Relaxed structures: ZrSe2Cl2

In ZrSe2Cl2, a fraction x of the Se atoms was replaced by Te. Every composition used one cell of 10 atoms with 4 of these sites, and the atoms and the lattice relaxed.

ZrSe2Cl2 (C2/m), relaxed in rVV10 (our DFT code):
{"group": "C2/m", "cell": {"a": 6.528, "b": 12.361, "c": 6.76, "beta": 112.4}, "sites": [["Cl", "8j", 0.2227, 0.2153, 0.7597], ["Se", "4i", 0.1408, 0, 0.3469], ["Se", "4i", 0.1488, 0.5, 0.8732], ["Zr", "4g", 0, 0.1453, 0]]}

ZrSe2Cl2 (C2/m), relaxed in vdW-DF3-opt1 (Quantum ESPRESSO):
{"group": "C2/m", "cell": {"a": 6.417, "b": 12.166, "c": 6.668, "beta": 111.81}, "sites": [["Cl", "8j", 0.2235, 0.2152, 0.7602], ["Se", "4i", 0.138, 0, 0.3454], ["Se", "4i", 0.1485, 0.5, 0.8756], ["Zr", "4g", 0, 0.1452, 0]]}

ZrSe2Cl2 (C2/m), relaxed in rev-vdW-DF2 (CP2K):
{"group": "C2/m", "cell": {"a": 6.48, "b": 12.22, "c": 6.782, "beta": 112.63}, "sites": [["Cl", "8j", 0.2208, 0.2154, 0.7615], ["Se", "4i", 0.1416, 0, 0.3439], ["Se", "4i", 0.1484, 0.5, 0.8754], ["Zr", "4g", 0, 0.1455, 0]]}

Zr2TeSe3Cl4 (Cm), relaxed in rVV10 (our DFT code):
{"group": "Cm", "cell": {"a": 6.563, "b": 12.478, "c": 6.962, "beta": 112.77}, "sites": [["Cl", "4b", 0.214, 0.2181, 0.7605], ["Cl", "4b", 0.2768, 0.284, 0.2298], ["Se", "2a", 0.1573, 0.5, 0.8853], ["Se", "2a", 0.3455, 0, 0.1084], ["Se", "2a", 0.3511, 0.5, 0.6571], ["Te", "2a", 0.1664, 0, 0.3757], ["Zr", "4b", 0.4991, 0.3537, 0.9966]]}

ZrTeSeCl2 (Cm), relaxed in rVV10 (our DFT code):
{"group": "Cm", "cell": {"a": 6.641, "b": 12.623, "c": 7.05, "beta": 112.94}, "sites": [["Cl", "4b", 0.2203, 0.2174, 0.7654], ["Cl", "4b", 0.2816, 0.2809, 0.2295], ["Se", "2a", 0.3469, 0, 0.1212], ["Se", "2a", 0.3757, 0.5, 0.6645], ["Te", "2a", 0.1238, 0.5, 0.8648], ["Te", "2a", 0.1439, 0, 0.366], ["Zr", "4b", 0.003, 0.147, 0.9968]]}

ZrTeSeCl2 (Cm), relaxed in vdW-DF3-opt1 (Quantum ESPRESSO):
{"group": "Cm", "cell": {"a": 6.483, "b": 12.557, "c": 6.785, "beta": 114.3}, "sites": [["Cl", "4b", 0.2166, 0.2172, 0.7587], ["Cl", "4b", 0.2882, 0.2806, 0.2341], ["Se", "2a", 0.3571, 0, 0.128], ["Se", "2a", 0.3734, 0.5, 0.6544], ["Te", "2a", 0.1125, 0.5, 0.8632], ["Te", "2a", 0.1386, 0, 0.3772], ["Zr", "4b", 0.0044, 0.1465, 0.9958]]}

ZrTeSeCl2 (Cm), relaxed in rev-vdW-DF2 (CP2K):
{"group": "Cm", "cell": {"a": 6.593, "b": 12.501, "c": 7.096, "beta": 113.11}, "sites": [["Cl", "4b", 0.2179, 0.2192, 0.7738], ["Cl", "4b", 0.2808, 0.2825, 0.232], ["Se", "2a", 0.1214, 0, 0.3306], ["Se", "2a", 0.1529, 0.5, 0.8802], ["Te", "2a", 0.3567, 0.5, 0.6369], ["Te", "2a", 0.3777, 0, 0.1344], ["Zr", "4b", 0.4969, 0.3528, 0.0032]]}

Zr2Te3SeCl4 (Cm), relaxed in rVV10 (our DFT code):
{"group": "Cm", "cell": {"a": 6.702, "b": 12.726, "c": 7.265, "beta": 113.94}, "sites": [["Cl", "4b", 0.2086, 0.2213, 0.7707], ["Cl", "4b", 0.2806, 0.2823, 0.2245], ["Se", "2a", 0.1627, 0.5, 0.8885], ["Te", "2a", 0.1502, 0, 0.3658], ["Te", "2a", 0.3445, 0.5, 0.6369], ["Te", "2a", 0.3713, 0, 0.1194], ["Zr", "4b", 0.4965, 0.3515, 0.9995]]}

ZrTe2Cl2 (C2/m), relaxed in rVV10 (our DFT code):
{"group": "C2/m", "cell": {"a": 6.76, "b": 12.976, "c": 7.281, "beta": 116.65}, "sites": [["Cl", "8j", 0.2077, 0.2199, 0.7706], ["Te", "4i", 0.1168, 0.5, 0.8594], ["Te", "4i", 0.1328, 0, 0.3613], ["Zr", "4g", 0, 0.1498, 0]]}

ZrTe2Cl2 (C2/m), relaxed in vdW-DF3-opt1 (Quantum ESPRESSO):
{"group": "C2/m", "cell": {"a": 6.629, "b": 12.815, "c": 7.164, "beta": 117.01}, "sites": [["Cl", "8j", 0.2056, 0.2192, 0.7706], ["Te", "4i", 0.1123, 0.5, 0.8583], ["Te", "4i", 0.133, 0, 0.3644], ["Zr", "4g", 0, 0.1494, 0]]}

ZrTe2Cl2 (C2/m), relaxed in rev-vdW-DF2 (CP2K):
{"group": "C2/m", "cell": {"a": 6.715, "b": 12.87, "c": 7.314, "beta": 117.04}, "sites": [["Cl", "8j", 0.2065, 0.2201, 0.7728], ["Te", "4i", 0.1147, 0.5, 0.8588], ["Te", "4i", 0.1316, 0, 0.3589], ["Zr", "4g", 0, 0.1502, 0]]}
